Relaxed surfaces of ScHf2N3 (P-3m1)

Miller indices refer to the conventional cell with roughly a = 3.2 Å, c = 7.8 Å. A slab's termination, or an adsorbate's site, needn't be the most stable one. Unless it was free, the lattice is the bulk crystal's, which may come from another functional.

A (10-12) slab with H added as an adsorbate (HHf16N24Sc8), relaxed in RPBE with the first 24 atoms held:
49
Lattice="6.4504 0 0 0 9.6853 0 0 0 21.8696" pbc="T T F"
N 1.613 1.627 6.209
N 4.838 1.627 6.209
N 1.613 4.801 6.241
N 4.838 4.801 6.241
N 1.613 8.124 6.268
N 4.838 8.124 6.268
Hf 0 0.011 6.379
Hf 3.225 0.011 6.379
Hf 0 3.256 6.383
Hf 3.225 3.256 6.383
Sc 0 6.448 6.35
Sc 3.225 6.448 6.35
N 0 0.009 8.463
N 3.225 0.009 8.463
N 0 3.235 8.477
N 3.225 3.235 8.477
N 0 6.468 8.48
N 3.225 6.468 8.48
Hf 1.613 1.629 8.602
Hf 4.838 1.629 8.602
Sc 1.613 4.876 8.6
Sc 4.838 4.876 8.6
Hf 1.613 8.049 8.602
Hf 4.838 8.049 8.602
Hf 0.019 0.02 10.787
Hf 3.206 0.02 10.787
Sc 0 3.219 10.768
Sc 3.226 3.219 10.768
Hf 0.019 6.487 10.775
Hf 3.207 6.487 10.775
N 1.613 1.618 10.899
N 4.838 1.612 10.891
N 1.613 4.869 10.904
N 4.838 4.873 10.903
N 1.613 8.081 10.918
N 4.838 8.082 10.931
Sc 1.613 1.648 13.035
Sc 4.838 1.642 13.019
Hf 1.613 4.837 12.997
Hf 4.838 4.834 12.985
Hf 4.838 8.091 13.015
N 0.002 3.296 13.119
N 3.224 3.296 13.119
N 3.234 6.456 13.114
N 6.442 6.456 13.114
N 3.235 9.664 13.071
N 6.441 9.664 13.071
Hf 1.613 8.097 13.256
H 1.613 8.08 15.178

A (10-12) slab with H added as an adsorbate (HHf16N24Sc8), relaxed in RPBE with the first 24 atoms held:
49
Lattice="6.4504 0 0 0 9.6853 0 0 0 21.8696" pbc="T T F"
N 1.613 1.627 6.209
N 4.838 1.627 6.209
N 1.613 4.801 6.241
N 4.838 4.801 6.241
N 1.613 8.124 6.268
N 4.838 8.124 6.268
Hf 0 0.011 6.379
Hf 3.225 0.011 6.379
Hf 0 3.256 6.383
Hf 3.225 3.256 6.383
Sc 0 6.448 6.35
Sc 3.225 6.448 6.35
N 0 0.009 8.463
N 3.225 0.009 8.463
N 0 3.235 8.477
N 3.225 3.235 8.477
N 0 6.468 8.48
N 3.225 6.468 8.48
Hf 1.613 1.629 8.602
Hf 4.838 1.629 8.602
Sc 1.613 4.876 8.6
Sc 4.838 4.876 8.6
Hf 1.613 8.049 8.602
Hf 4.838 8.049 8.602
Hf 0 0.039 10.785
Hf 3.225 0.011 10.793
Sc 0 3.219 10.757
Sc 3.225 3.218 10.761
Hf 0 6.477 10.775
Hf 3.225 6.497 10.779
N 1.618 1.618 10.885
N 4.832 1.618 10.885
N 1.616 4.868 10.893
N 4.834 4.868 10.893
N 1.614 8.081 10.986
N 4.836 8.081 10.986
N 0 0.07 12.974
Sc 1.61 1.648 13.015
Sc 4.84 1.648 13.015
Hf 1.614 4.832 12.979
Hf 4.837 4.832 12.979
N 0 6.377 13.006
N 0 3.295 13.115
N 3.225 3.293 13.11
N 3.225 9.654 13.135
N 3.225 6.465 13.175
Hf 1.552 8.099 13.153
Hf 4.898 8.099 13.153
H 0 8.073 14.748
